Relaxed point defects in Fe2VAl (I4/mmm)

Each is one defect in a periodic cell, named by the atoms that it adds and removes. Nearby atoms may have rearranged, and its site needn't be the most stable one. Unless it was free, the lattice is the bulk crystal's, which may come from another functional.

One Fe vacancy (Al18Fe35V18, net moment 1.4 μB), relaxed in r2SCAN:
71
Lattice="5.9925 5.9925 5.6732 5.9925 -5.9925 5.6732 23.9699 0 11.3464" pbc="T T T"
Fe 3.998 -2.001 2.845
Fe 5.992 -0.004 2.838
V 5.992 -2.008 4.25
V 5.992 1.997 4.227
Al 7.991 0.009 4.271
Fe 7.981 -1.97 5.673
Fe 5.992 0.015 5.673
Fe 9.992 0.004 5.673
Fe 7.994 1.997 5.673
Fe 5.992 3.98 5.673
Al 7.92 -3.995 7.034
V 9.981 -1.997 7.12
Al 7.991 0.009 7.076
Al 11.985 -0.004 7.072
V 9.994 1.997 7.121
Al 7.991 3.986 7.076
Fe 9.974 -3.995 8.498
Fe 11.985 -1.994 8.511
Fe 9.99 0.003 8.518
Fe 13.979 0.003 8.518
Fe 11.985 1.997 8.484
Fe 15.966 1.997 8.522
Fe 13.979 3.992 8.518
V 15.987 -3.995 9.898
Al 13.984 -2.007 9.944
Al 17.977 -1.994 9.947
V 11.985 0.011 9.923
V 15.974 0 9.9
V 19.981 0 9.9
V 15.974 3.995 9.9
Al 13.913 1.997 9.986
Al 17.977 1.997 9.951
Fe 17.977 -3.995 11.346
Fe 15.985 -2.001 11.346
Fe 19.97 -2.001 11.346
Fe 13.973 -0.028 11.346
Fe 17.977 0.002 11.346
Fe 21.982 -0.028 11.346
Fe 15.955 1.997 11.346
Fe 20 1.997 11.346
Fe 17.977 3.993 11.346
Al 17.977 -1.994 12.746
Al 21.971 -2.007 12.749
Al 17.977 1.997 12.742
Al 22.042 1.997 12.707
V 19.968 -3.995 12.794
V 15.974 0 12.793
V 19.981 0 12.793
V 23.97 0.011 12.77
V 19.981 3.995 12.793
Fe 25.981 -3.995 14.195
Fe 23.97 -1.994 14.182
Fe 21.975 0.003 14.175
Fe 25.964 0.003 14.175
Fe 19.989 1.997 14.171
Fe 23.97 1.997 14.209
Fe 21.975 3.992 14.175
Fe 23.97 5.989 14.182
V 25.974 -1.997 15.573
Al 23.97 -0.004 15.62
Al 27.964 0.009 15.617
V 25.961 1.997 15.572
Al 27.964 3.986 15.617
Al 28.035 -3.995 15.659
Fe 27.974 -1.97 17.02
Fe 25.963 0.004 17.02
Fe 27.961 1.997 17.02
V 29.962 -2.008 18.443
Al 27.964 0.009 18.422
V 29.962 1.997 18.466
Fe 31.957 -2.001 19.848
